Relaxed point defects in CaMgTi2O6 (R3)

Each is one defect in a periodic cell, named by the atoms that it adds and removes. Nearby atoms may have rearranged, and its site needn't be the most stable one. Unless it was free, the lattice is the bulk crystal's, which may come from another functional.

One interstitial Ag atom (AgCa8Mg8O48Ti16, charge +1), loosely relaxed in r2SCAN:
81
Lattice="-5.1827 -8.9766 0 -10.3653 0 0 -5.1827 -2.9922 -9.5198" pbc="T T T"
Ca -15.521 -11.888 -9.467
Ca -13.116 -7.573 -9.496
Ca -17.95 -7.497 -9.457
Ca -15.565 -3.064 -9.469
O -11.352 -10.1 -8.764
O -16.609 -10.004 -8.81
O -14.109 -9.446 -8.797
O -15.814 -7.565 -8.805
O -13.867 -5.573 -8.759
O -6.293 -4.905 -8.78
O -8.199 -3.155 -8.773
O -13.418 -3.013 -8.767
O -8.966 -9.143 -8.749
O -8.754 -5.708 -8.592
O -11.413 -4.711 -8.605
O -11.159 -7.498 -8.339
Ti -12.923 -10.542 -7.865
Ti -18.18 -10.407 -7.889
Ti -15.453 -5.993 -7.849
Ti -10.38 -5.936 -7.48
Ti -15.518 -9.002 -7.327
Ti -10.414 -8.954 -7.262
Ti -7.727 -4.564 -7.321
Ti -12.913 -4.419 -7.31
O -9.38 -10.407 -6.567
O -17.258 -9.042 -6.561
O -14.671 -4.595 -6.573
O -6.968 -2.972 -6.59
O -12.174 -2.86 -6.554
O -14.593 -10.461 -6.546
O -12.116 -9.172 -6.482
O -14.715 -7.454 -6.544
O -6.742 -5.971 -6.535
O -9.608 -7.425 -6.385
O -9.434 -4.611 -6.394
O -11.975 -5.795 -6.347
Mg -5.153 -2.986 -5.711
Mg -12.917 -7.5 -5.535
Mg -7.735 -7.47 -5.536
Mg -10.374 -2.995 -5.536
Ca -18.119 -10.456 -4.773
Ca -15.524 -5.964 -4.736
Ca -7.751 -1.56 -4.748
Ca -10.305 -5.978 -4.486
O -6.22 -4.044 -4.136
O -3.698 -3.338 -4.125
O -5.562 -1.531 -4.12
O -13.909 -8.652 -3.978
O -8.719 -8.571 -3.993
O -11.464 -7.832 -3.989
O -6.248 -7.798 -3.976
O -13.39 -6.119 -4.012
O -8.124 -6.055 -4
O -11.39 -4.08 -4.015
O -8.933 -3.329 -3.998
O -10.822 -1.581 -3.985
Ti -15.507 -9.005 -3.086
Ti -10.29 -8.964 -3.083
Ti -12.949 -4.555 -3.126
Ti -7.765 -4.452 -3.104
Ti -5.15 -2.96 -2.903
Ti -12.919 -7.544 -2.571
Ti -7.709 -7.47 -2.567
Ti -10.394 -3.003 -2.566
O -4.268 -4.599 -2.015
O -6.956 -3.026 -1.915
O -4.364 -1.454 -1.859
O -11.938 -8.94 -1.754
O -6.782 -8.912 -1.759
O -9.478 -7.577 -1.815
O -12.15 -5.945 -1.823
O -6.971 -5.908 -1.757
O -9.43 -4.496 -1.843
O -12.133 -3.133 -1.776
O -14.621 -7.687 -1.741
O -9.614 -1.489 -1.748
Mg -5.147 -6.159 -0.856
Mg -10.359 -6.025 -0.831
Mg -7.778 -1.475 -0.801
Mg -2.567 -1.494 -0.821
Ag -5.214 -3.411 -0.495

One interstitial Ag atom (AgCa8Mg8O48Ti16, charge +3), loosely relaxed in r2SCAN:
81
Lattice="-5.1827 -8.9766 0 -10.3653 0 0 -5.1827 -2.9922 -9.5198" pbc="T T T"
Ca -10.406 -11.937 -9.486
Ca -13.094 -7.563 -9.47
Ca -17.971 -7.545 -9.504
Ca -15.513 -11.785 -9.443
O -16.653 -9.956 -8.824
O -11.393 -9.995 -8.801
O -14.156 -9.438 -8.834
O -8.971 -9.183 -8.764
O -15.834 -7.535 -8.821
O -8.792 -5.717 -8.752
O -6.302 -4.837 -8.773
O -8.194 -3.122 -8.76
O -10.95 -7.353 -8.745
O -13.857 -5.561 -8.747
O -13.459 -3.007 -8.726
O -11.402 -4.579 -8.475
Ti -12.967 -10.473 -7.88
Ti -18.172 -10.387 -7.87
Ti -15.464 -5.973 -7.87
Ti -10.423 -5.867 -7.391
Ti -15.555 -8.965 -7.341
Ti -10.39 -8.961 -7.348
Ti -7.68 -4.473 -7.328
Ti -12.965 -4.357 -7.297
O -14.599 -10.426 -6.57
O -9.441 -10.345 -6.563
O -12.138 -9.067 -6.596
O -17.289 -9.019 -6.57
O -14.745 -7.432 -6.566
O -6.782 -5.943 -6.57
O -14.699 -4.59 -6.553
O -6.968 -2.933 -6.569
O -9.67 -7.404 -6.456
O -12.217 -2.823 -6.516
O -11.992 -5.861 -6.385
O -9.419 -4.599 -6.429
Mg -5.152 -2.964 -5.732
Mg -12.957 -7.495 -5.564
Mg -7.787 -7.439 -5.57
Mg -10.359 -2.973 -5.527
Ca -12.933 -10.446 -4.771
Ca -7.745 -10.404 -4.758
Ca -15.508 -6.039 -4.765
Ca -10.396 -6.063 -4.425
O -3.653 -3.339 -4.15
O -6.201 -4.132 -4.092
O -5.574 -1.595 -4.074
O -13.976 -8.589 -4.003
O -8.797 -8.573 -3.986
O -11.528 -7.934 -4.028
O -6.33 -7.816 -3.997
O -13.346 -6.103 -4.03
O -8.209 -6.042 -4.03
O -11.331 -4.084 -4.029
O -8.852 -3.259 -3.955
O -10.811 -1.573 -3.986
Ti -15.545 -8.982 -3.092
Ti -10.385 -8.992 -3.082
Ti -12.882 -4.552 -3.12
Ti -7.811 -4.541 -3.093
Ti -5.102 -3.129 -2.995
Ti -12.973 -7.531 -2.576
Ti -7.76 -7.513 -2.575
Ti -10.355 -2.966 -2.575
O -4.206 -4.563 -1.972
O -12.108 -5.949 -1.873
O -6.818 -8.918 -1.767
O -14.662 -7.619 -1.761
O -9.532 -7.594 -1.828
O -7.014 -5.924 -1.797
O -9.379 -4.47 -1.832
O -12.086 -3.137 -1.789
O -11.971 -8.943 -1.75
O -6.791 -3.056 -1.706
O -4.37 -1.543 -1.746
O -9.623 -1.44 -1.743
Mg -10.348 -5.99 -0.854
Mg -5.184 -6.026 -0.867
Mg -2.498 -1.507 -0.807
Mg -7.832 -1.431 -0.773
Ag -5.15 -2.921 -0.493

One interstitial Ag atom (AgCa8Mg8O48Ti16, charge -1, atomic moments summing to 1.8 μB), loosely relaxed in r2SCAN:
81
Lattice="-5.1827 -8.9766 0 -10.3653 0 0 -5.1827 -2.9922 -9.5198" pbc="T T T"
Ca -15.494 -11.894 -9.489
Ca -5.209 -3.061 -9.481
Ca -17.944 -7.485 -9.433
O -11.345 -10.098 -8.783
O -16.591 -10.018 -8.806
O -14.092 -9.426 -8.79
O -8.956 -9.133 -8.754
O -15.814 -7.568 -8.786
O -13.864 -5.582 -8.765
O -6.268 -4.898 -8.775
O -8.18 -3.133 -8.774
O -13.45 -2.988 -8.789
O -11.448 -4.691 -8.701
O -8.706 -5.674 -8.61
O -11.178 -7.502 -8.344
Ti -12.901 -10.528 -7.86
Ti -18.186 -10.428 -7.902
Ti -15.435 -5.966 -7.82
Ti -10.436 -5.89 -7.471
Ti -15.519 -8.997 -7.328
Ti -10.394 -8.919 -7.265
Ti -7.744 -4.575 -7.326
Ti -12.837 -4.451 -7.327
O -9.371 -10.416 -6.593
O -17.251 -9.036 -6.559
O -14.69 -4.608 -6.578
O -6.957 -2.964 -6.599
O -12.148 -2.855 -6.568
O -14.589 -10.456 -6.541
O -12.114 -9.174 -6.484
O -14.717 -7.46 -6.526
O -6.751 -5.977 -6.526
O -9.584 -7.448 -6.389
O -9.441 -4.576 -6.401
O -12.019 -5.867 -6.294
Mg -5.148 -2.995 -5.715
Mg -12.923 -7.527 -5.512
Mg -7.736 -7.476 -5.516
Mg -10.375 -2.984 -5.522
Ca -18.135 -10.476 -4.792
Ca -7.745 -1.57 -4.76
Ca -15.502 -5.947 -4.731
Ca -10.353 -5.997 -4.524
O -5.563 -1.523 -4.218
O -6.249 -4.08 -4.147
O -3.705 -3.338 -4.123
O -13.916 -8.671 -3.986
O -8.688 -8.602 -3.971
O -11.488 -7.83 -3.96
O -6.235 -7.775 -3.974
O -13.392 -6.124 -3.985
O -8.176 -6.07 -4.001
O -11.391 -4.078 -4.002
O -8.942 -3.318 -3.997
O -10.843 -1.572 -3.987
Ti -15.508 -8.998 -3.087
Ti -10.299 -9.033 -3.05
Ti -12.992 -4.537 -3.098
Ti -7.752 -4.47 -3.123
Ti -5.201 -2.877 -2.904
Ti -12.892 -7.535 -2.572
Ti -7.739 -7.488 -2.57
Ti -10.396 -3.016 -2.574
O -4.254 -4.647 -2.012
O -6.973 -3.017 -1.918
O -6.781 -8.913 -1.751
O -9.479 -7.546 -1.809
O -12.144 -5.951 -1.795
O -6.974 -5.904 -1.775
O -9.44 -4.489 -1.83
O -12.135 -3.138 -1.761
O -9.616 -1.49 -1.754
O -4.317 -1.41 -1.791
O -11.943 -8.96 -1.748
O -14.626 -7.693 -1.749
Mg -5.142 -6.155 -0.873
Mg -10.359 -6.016 -0.816
Mg -7.772 -1.475 -0.789
Mg -2.558 -1.506 -0.791
Ag -5.164 -3.424 -0.491
Ca -7.92 -4.568 0.001

One interstitial Ag atom (AgCa8Mg8O48Ti16, atomic moments summing to 0.9 μB), loosely relaxed in r2SCAN:
81
Lattice="-5.1827 -8.9766 0 -10.3653 0 0 -5.1827 -2.9922 -9.5198" pbc="T T T"
Ca -15.561 -11.86 -9.498
Ca -13.04 -7.551 -9.494
Ca -18.03 -7.532 -9.493
Ca -5.177 -2.993 -9.492
O -11.397 -10.117 -8.768
O -16.611 -10.007 -8.797
O -14.125 -9.387 -8.793
O -8.947 -9.238 -8.773
O -15.902 -7.542 -8.791
O -13.881 -5.592 -8.772
O -6.266 -4.812 -8.762
O -8.262 -3.139 -8.77
O -13.42 -3.031 -8.763
O -10.964 -7.586 -8.583
O -8.667 -5.718 -8.577
O -11.44 -4.663 -8.576
Ti -12.967 -10.541 -7.872
Ti -18.184 -10.43 -7.872
Ti -15.48 -5.963 -7.869
Ti -10.361 -5.988 -7.5
Ti -15.548 -8.979 -7.332
Ti -10.434 -8.963 -7.305
Ti -7.758 -4.561 -7.301
Ti -12.906 -4.442 -7.305
O -9.406 -10.428 -6.582
O -14.685 -4.6 -6.573
O -6.999 -2.936 -6.581
O -14.618 -10.442 -6.548
O -17.281 -9.051 -6.548
O -12.144 -9.121 -6.524
O -14.746 -7.445 -6.546
O -6.757 -5.955 -6.519
O -12.192 -2.881 -6.522
O -9.621 -7.469 -6.404
O -12.017 -5.893 -6.409
O -9.455 -4.604 -6.399
Mg -5.183 -2.994 -5.726
Mg -12.949 -7.503 -5.537
Mg -7.757 -7.464 -5.536
Mg -10.387 -2.99 -5.535
Ca -7.792 -10.463 -4.763
Ca -15.523 -5.976 -4.757
Ca -7.772 -1.52 -4.763
Ca -10.363 -5.991 -4.543
O -6.241 -4.091 -4.135
O -3.7 -3.363 -4.129
O -5.598 -1.532 -4.133
O -13.952 -8.625 -3.989
O -8.743 -8.56 -4.015
O -11.502 -7.839 -3.995
O -6.286 -7.775 -3.986
O -13.395 -6.104 -4.013
O -8.194 -6.046 -3.992
O -11.392 -4.079 -3.997
O -8.944 -3.294 -4.009
O -10.856 -1.561 -3.986
Ti -15.546 -8.979 -3.085
Ti -10.296 -8.973 -3.101
Ti -12.977 -4.551 -3.098
Ti -7.811 -4.436 -3.098
Ti -5.182 -3 -2.941
Ti -12.936 -7.534 -2.571
Ti -7.745 -7.441 -2.569
Ti -10.418 -2.989 -2.569
O -4.221 -4.578 -1.923
O -7.028 -3.045 -1.908
O -4.294 -1.367 -1.916
O -11.974 -8.954 -1.763
O -6.796 -8.879 -1.76
O -14.655 -7.627 -1.761
O -9.507 -7.543 -1.822
O -12.144 -5.954 -1.823
O -6.993 -5.9 -1.761
O -9.444 -4.461 -1.822
O -12.129 -3.112 -1.759
O -9.642 -1.452 -1.76
Mg -10.363 -5.985 -0.816
Mg -5.175 -6.043 -0.807
Mg -7.827 -1.478 -0.807
Mg -2.539 -1.461 -0.804
Ag -5.167 -2.989 -0.541

One interstitial Ag atom (AgCa8Mg8O48Ti16, charge +2, atomic moments summing to 0.9 μB), loosely relaxed in r2SCAN:
81
Lattice="-5.1827 -8.9766 0 -10.3653 0 0 -5.1827 -2.9922 -9.5198" pbc="T T T"
Ca -10.386 -11.94 -9.489
Ca -15.528 -11.802 -9.467
Ca -13.06 -7.571 -9.473
Ca -17.996 -7.527 -9.489
O -16.64 -9.969 -8.814
O -11.397 -10.033 -8.794
O -14.147 -9.424 -8.82
O -8.962 -9.201 -8.775
O -15.856 -7.534 -8.813
O -13.845 -5.577 -8.757
O -6.278 -4.825 -8.774
O -8.217 -3.129 -8.772
O -8.745 -5.707 -8.652
O -13.434 -3.021 -8.74
O -10.942 -7.435 -8.649
O -11.387 -4.609 -8.491
Ti -12.965 -10.503 -7.88
Ti -18.178 -10.399 -7.872
Ti -15.46 -5.968 -7.876
Ti -10.388 -5.915 -7.417
Ti -15.551 -8.969 -7.337
Ti -10.412 -8.949 -7.347
Ti -7.708 -4.518 -7.335
Ti -12.936 -4.386 -7.301
O -14.608 -10.433 -6.563
O -9.429 -10.366 -6.581
O -12.137 -9.087 -6.574
O -17.286 -9.027 -6.563
O -14.737 -7.435 -6.562
O -6.763 -5.948 -6.558
O -14.684 -4.592 -6.566
O -6.987 -2.939 -6.582
O -12.208 -2.844 -6.517
O -9.654 -7.421 -6.417
O -11.981 -5.866 -6.384
O -9.427 -4.618 -6.399
Mg -5.165 -2.971 -5.746
Mg -12.946 -7.495 -5.554
Mg -7.771 -7.442 -5.553
Mg -10.368 -2.981 -5.528
Ca -12.935 -10.461 -4.775
Ca -7.771 -10.424 -4.763
Ca -15.51 -6.009 -4.768
Ca -10.375 -6.036 -4.434
O -6.21 -4.102 -4.12
O -3.677 -3.355 -4.149
O -5.57 -1.574 -4.113
O -13.966 -8.602 -3.998
O -8.773 -8.558 -3.995
O -11.518 -7.904 -4.016
O -6.31 -7.792 -3.993
O -13.362 -6.102 -4.021
O -8.188 -6.03 -4.013
O -11.355 -4.078 -4.015
O -8.889 -3.263 -3.974
O -10.835 -1.565 -3.986
Ti -15.547 -8.978 -3.094
Ti -10.344 -8.986 -3.089
Ti -12.916 -4.547 -3.112
Ti -7.807 -4.485 -3.087
Ti -5.136 -3.076 -2.983
Ti -12.956 -7.531 -2.574
Ti -7.749 -7.474 -2.572
Ti -10.382 -2.969 -2.572
O -4.224 -4.544 -1.959
O -12.126 -5.945 -1.852
O -11.967 -8.951 -1.755
O -6.808 -8.893 -1.765
O -14.656 -7.618 -1.763
O -9.524 -7.564 -1.834
O -7.001 -5.904 -1.781
O -9.401 -4.458 -1.828
O -12.108 -3.126 -1.776
O -6.879 -3.057 -1.819
O -4.338 -1.475 -1.842
O -9.633 -1.44 -1.75
Mg -10.355 -5.979 -0.839
Mg -5.174 -6.025 -0.85
Mg -7.834 -1.454 -0.802
Mg -2.514 -1.481 -0.812
Ag -5.163 -2.921 -0.511

One interstitial Zn atom (Ca8Mg8O48Ti16Zn, atomic moments summing to 1.8 μB), loosely relaxed in r2SCAN:
81
Lattice="-5.1827 -8.9766 0 -10.3653 0 0 -5.1827 -2.9922 -9.5198" pbc="T T T"
Ca -15.572 -11.88 -9.473
Ca -18.045 -7.526 -9.477
Ca -15.54 -2.992 -9.509
Ca -13.028 -7.559 -9.448
O -11.391 -10.097 -8.771
O -16.601 -10.014 -8.796
O -14.128 -9.388 -8.783
O -8.93 -9.272 -8.787
O -15.908 -7.55 -8.8
O -8.774 -5.655 -8.751
O -13.91 -5.594 -8.793
O -6.285 -4.816 -8.786
O -13.397 -3.054 -8.783
O -8.254 -3.115 -8.776
O -10.87 -7.533 -8.723
O -11.427 -4.784 -8.723
Ti -12.963 -10.538 -7.855
Ti -18.164 -10.447 -7.879
Ti -15.505 -5.97 -7.893
Ti -10.327 -5.979 -7.482
Ti -10.416 -8.971 -7.353
Ti -7.789 -4.562 -7.355
Ti -15.541 -8.98 -7.337
Ti -12.929 -4.464 -7.349
O -9.415 -10.412 -6.589
O -17.282 -9.054 -6.558
O -14.743 -7.442 -6.56
O -6.794 -5.973 -6.566
O -14.678 -4.6 -6.598
O -12.17 -2.905 -6.569
O -7.002 -2.947 -6.578
O -14.611 -10.437 -6.541
O -12.132 -9.089 -6.55
O -9.601 -7.461 -6.444
O -12.025 -5.896 -6.445
O -9.49 -4.572 -6.408
Mg -5.175 -2.991 -5.714
Mg -12.948 -7.482 -5.53
Mg -7.772 -7.47 -5.526
Mg -10.382 -2.984 -5.519
Ca -12.964 -10.475 -4.772
Ca -18.121 -10.443 -4.796
Ca -15.536 -6.014 -4.802
Ca -10.372 -5.957 -4.547
O -3.684 -3.323 -4.216
O -6.192 -4.136 -4.076
O -5.631 -1.524 -4.099
O -13.959 -8.591 -4.006
O -8.767 -8.596 -3.979
O -11.502 -7.808 -3.99
O -6.309 -7.797 -3.996
O -13.444 -6.055 -3.963
O -8.205 -6.049 -3.974
O -11.361 -4.054 -3.967
O -8.877 -3.293 -3.964
O -10.818 -1.56 -4.003
Ti -15.534 -8.977 -3.095
Ti -10.368 -8.988 -3.087
Ti -13.01 -4.456 -3.061
Ti -7.768 -4.47 -3.051
Ti -5.101 -3.028 -2.931
Ti -12.954 -7.473 -2.56
Ti -7.766 -7.483 -2.559
Ti -10.389 -3 -2.568
O -11.996 -8.938 -1.777
O -6.81 -8.916 -1.767
O -14.678 -7.596 -1.766
O -9.513 -7.588 -1.789
O -12.14 -5.943 -1.803
O -9.411 -4.459 -1.79
O -12.113 -3.089 -1.76
O -4.434 -1.487 -1.761
O -9.609 -1.435 -1.778
O -7.003 -5.938 -1.749
O -4.222 -4.415 -1.7
O -6.891 -3.129 -1.74
Mg -10.356 -5.995 -0.815
Mg -5.183 -6.018 -0.793
Mg -7.802 -1.5 -0.823
Mg -2.574 -1.478 -0.801
Zn -5.219 -3.004 -0.483

One interstitial Zn atom (Ca8Mg8O48Ti16Zn, charge +1, atomic moments summing to 0.9 μB), relaxed in r2SCAN:
81
Lattice="-5.1827 -8.9766 0 -10.3653 0 0 -5.1827 -2.9922 -9.5198" pbc="T T T"
Ca -5.192 -3.009 -9.496
Ca -15.587 -11.889 -9.448
Ca -13.043 -7.574 -9.443
Ca -18.055 -7.538 -9.449
O -11.409 -10.111 -8.783
O -16.626 -10.019 -8.8
O -14.147 -9.407 -8.797
O -8.948 -9.288 -8.79
O -15.917 -7.565 -8.798
O -13.929 -5.61 -8.788
O -6.304 -4.837 -8.781
O -13.416 -3.069 -8.779
O -8.261 -3.131 -8.787
O -10.877 -7.553 -8.743
O -8.781 -5.672 -8.742
O -11.457 -4.798 -8.735
Ti -18.186 -10.463 -7.877
Ti -12.98 -10.543 -7.876
Ti -15.518 -5.991 -7.881
Ti -10.369 -6.007 -7.491
Ti -10.426 -8.988 -7.357
Ti -7.784 -4.559 -7.355
Ti -12.942 -4.478 -7.35
Ti -15.561 -8.998 -7.337
O -14.625 -10.456 -6.551
O -9.432 -10.437 -6.584
O -17.297 -9.084 -6.552
O -12.147 -9.111 -6.561
O -14.77 -7.456 -6.551
O -6.808 -5.981 -6.561
O -14.689 -4.616 -6.579
O -7.021 -2.968 -6.584
O -12.188 -2.925 -6.558
O -9.611 -7.491 -6.446
O -12.05 -5.925 -6.448
O -9.481 -4.597 -6.434
Mg -5.201 -3.013 -5.739
Mg -12.972 -7.512 -5.545
Mg -7.776 -7.498 -5.542
Mg -10.39 -3.005 -5.54
Ca -15.551 -6.012 -4.788
Ca -12.971 -1.505 -4.789
Ca -7.799 -1.522 -4.789
Ca -10.38 -6.003 -4.597
O -6.239 -4.115 -4.094
O -3.72 -3.365 -4.094
O -5.629 -1.563 -4.095
O -13.97 -8.618 -3.997
O -8.781 -8.618 -3.972
O -11.514 -7.843 -3.993
O -6.321 -7.809 -3.994
O -13.437 -6.083 -3.973
O -8.222 -6.071 -3.991
O -11.399 -4.103 -3.991
O -8.914 -3.313 -3.968
O -10.847 -1.589 -3.993
Ti -15.56 -8.997 -3.099
Ti -10.372 -8.971 -3.067
Ti -12.949 -4.527 -3.066
Ti -7.815 -4.518 -3.065
Ti -5.197 -3.015 -2.931
Ti -12.986 -7.516 -2.563
Ti -7.767 -7.509 -2.561
Ti -10.384 -2.991 -2.559
O -12.01 -8.944 -1.768
O -6.825 -8.941 -1.77
O -14.7 -7.614 -1.773
O -9.534 -7.609 -1.798
O -12.189 -5.937 -1.798
O -7.02 -5.949 -1.766
O -9.414 -4.471 -1.796
O -4.265 -4.391 -1.768
O -12.11 -3.125 -1.766
O -6.852 -3.135 -1.762
O -9.612 -1.458 -1.771
O -4.471 -1.518 -1.765
Mg -10.378 -6.005 -0.814
Mg -5.198 -6.024 -0.802
Mg -7.803 -1.509 -0.799
Mg -2.585 -1.507 -0.799
Zn -5.194 -3.011 -0.461

One interstitial Zn atom (Ca19Mg19O114Ti38Zn, charge +2), relaxed in r2SCAN:
191
Lattice="7.774 10.4727 4.7599 12.9566 -1.4961 -4.7599 -5.1827 11.9688 -4.7599" pbc="T T T"
Ca 7.78 10.47 -9.496
Ti 5.23 8.968 -7.334
Ti 10.369 8.987 -7.321
Ti 7.772 13.449 -7.319
O 8.548 6.039 -6.532
O 6.147 7.522 -6.538
O 11.32 7.533 -6.541
O 8.641 8.866 -6.534
O 5.96 10.51 -6.54
O 11.134 10.532 -6.532
O 3.541 12.01 -6.545
O 8.727 12.021 -6.529
O 6.036 13.346 -6.546
O 11.226 13.356 -6.528
O 8.542 15.012 -6.53
O 3.476 8.844 -6.446
Mg 10.364 5.978 -5.555
Mg 7.781 10.466 -5.551
Mg 12.954 10.48 -5.554
Mg 5.174 14.944 -5.566
Mg 10.367 14.933 -5.562
Mg 5.19 5.982 -5.53
Mg 2.587 10.48 -5.53
Zn 10.371 17.953 -5.235
Ca 12.939 7.487 -4.775
Ca 10.343 2.977 -4.745
Ca 7.778 7.477 -4.733
Ca -0.001 11.974 -4.733
Ca 5.184 11.979 -4.745
Ca 10.359 11.965 -4.737
Ca 7.714 16.405 -4.698
Ca 13.032 16.43 -4.699
Ca 2.592 7.479 -4.49
O 14.509 4.873 -4.079
O 11.947 0.385 -4.002
O 9.219 1.147 -4.019
O 7.335 2.924 -4.008
O 12.482 2.925 -3.992
O 4.185 4.869 -4.003
O 9.374 4.879 -3.998
O 6.651 5.659 -3.999
O 11.839 5.676 -3.984
O -0.467 7.404 -4.003
O 4.766 7.407 -4.004
O 9.92 7.405 -3.999
O 1.567 9.398 -4.004
O 6.784 9.372 -4.009
O 11.962 9.371 -3.996
O -1.144 10.163 -4.009
O 4.055 10.166 -4.003
O 9.242 10.151 -3.999
O 14.432 10.167 -3.992
O -3.046 11.904 -3.999
O 2.137 11.906 -3.998
O 7.327 11.888 -4.008
O 12.499 11.901 -4.001
O -1.008 13.865 -4
O 4.165 13.866 -4.008
O 9.354 13.87 -3.996
O 14.523 13.883 -4.019
O 6.619 14.596 -4.011
O 1.452 14.654 -3.998
O 11.807 14.668 -3.996
O 4.76 16.386 -4.019
O 15.147 16.387 -4.011
O 14.406 19.119 -3.997
O 9.875 16.444 -3.95
O 11.919 18.282 -3.948
O 9.303 19.131 -3.949
Ti 10.358 -0.009 -3.106
Ti 2.596 4.466 -3.114
Ti 7.784 4.484 -3.1
Ti 12.91 4.462 -3.07
Ti -0.021 8.983 -3.114
Ti 5.2 8.991 -3.114
Ti 10.371 8.978 -3.099
Ti 15.548 9.028 -3.07
Ti 7.754 13.441 -3.089
Ti -2.596 13.469 -3.099
Ti 2.589 13.476 -3.101
Ti 12.953 13.473 -3.106
Ti 15.579 17.948 -3.089
Ti 5.191 17.95 -3.106
Ti 15.544 5.984 -2.928
Ti 10.363 17.954 -2.715
Ti 7.772 1.495 -2.565
Ti -0.016 5.963 -2.563
Ti 5.208 5.981 -2.563
Ti 10.359 5.997 -2.566
Ti 2.581 10.495 -2.563
Ti 7.782 10.464 -2.562
Ti 12.944 10.481 -2.559
Ti -0.009 14.95 -2.566
Ti 10.335 14.923 -2.573
Ti 5.183 14.958 -2.565
Ti 15.548 14.963 -2.565
Ti 7.754 19.494 -2.573
O 6.042 1.389 -1.772
O 3.363 3.044 -1.781
O 8.55 3.039 -1.781
O 0.95 4.529 -1.776
O 6.15 4.541 -1.767
O 11.34 4.538 -1.775
O 16.47 4.606 -1.752
O -1.735 5.866 -1.767
O 3.448 5.883 -1.818
O 8.647 5.875 -1.77
O 13.892 5.874 -1.754
O 0.779 7.534 -1.817
O 5.967 7.534 -1.776
O 11.134 7.535 -1.767
O 16.28 7.472 -1.754
O 3.544 9.02 -1.818
O 8.737 9.029 -1.772
O 13.913 9.032 -1.769
O 0.856 10.376 -1.775
O 6.046 10.365 -1.781
O 11.229 10.367 -1.768
O 16.398 10.35 -1.776
O 3.356 12.031 -1.767
O 8.54 12.021 -1.774
O 13.722 12.036 -1.785
O 0.952 13.528 -1.77
O 6.139 13.515 -1.771
O 11.305 13.519 -1.779
O 16.496 13.516 -1.782
O 3.456 14.86 -1.782
O 8.623 14.853 -1.778
O 13.813 14.865 -1.786
O 0.764 16.528 -1.776
O 5.966 16.51 -1.785
O 3.562 18.002 -1.786
O 6.054 19.356 -1.779
O 8.551 21.011 -1.778
O 11.103 16.503 -1.686
O 8.74 18.037 -1.686
Mg 2.59 7.479 -0.948
Mg -0.007 2.985 -0.795
Mg 5.187 2.994 -0.795
Mg 7.782 7.478 -0.794
Mg 12.93 7.491 -0.803
Mg 18.164 7.497 -0.803
Mg 5.177 11.97 -0.795
Mg 10.355 11.965 -0.791
Mg 15.537 11.984 -0.806
Mg 7.768 16.449 -0.77
Mg 2.609 16.456 -0.807
Mg 5.183 20.955 -0.791
Ca 2.592 4.47 -0.015
Ca 7.796 4.477 0.015
Ca 5.196 8.984 -0.015
Ca 10.365 8.982 0.024
Ca 2.588 13.49 0.014
Ca 7.769 13.462 0.026
Ca 12.965 13.458 0.016
Ca 5.172 17.948 0.016
Ca 15.531 9.054 0.061
O 4.069 7.135 0.681
O 2.147 8.933 0.681
O 14.513 10.907 0.749
O 1.45 2.68 0.763
O 4.711 4.423 0.776
O 6.771 6.356 0.768
O 11.982 6.377 0.765
O 9.239 7.161 0.758
O 7.317 8.892 0.764
O 12.518 8.9 0.764
O 17.67 8.875 0.764
O 4.179 10.843 0.776
O 9.353 10.858 0.761
O 6.635 11.643 0.76
O 11.814 11.647 0.752
O 4.72 13.378 0.762
O 9.907 13.376 0.752
O 6.758 15.346 0.762
O 4.047 16.121 0.751
O 9.215 16.106 0.756
O 4.18 19.851 0.752
Ti 5.225 5.958 1.689
Ti 7.772 10.466 1.661
Ti 12.945 10.502 1.672
Ti 5.173 14.952 1.659
Ti 7.787 7.486 2.201
Ti 5.196 11.966 2.193
Ti 10.353 11.966 2.198
O 6.048 7.371 2.991
O 8.546 9.028 2.991
O 6.141 10.526 2.993
O 11.322 10.53 2.986
O 8.632 11.855 2.988
O 5.946 13.509 2.989
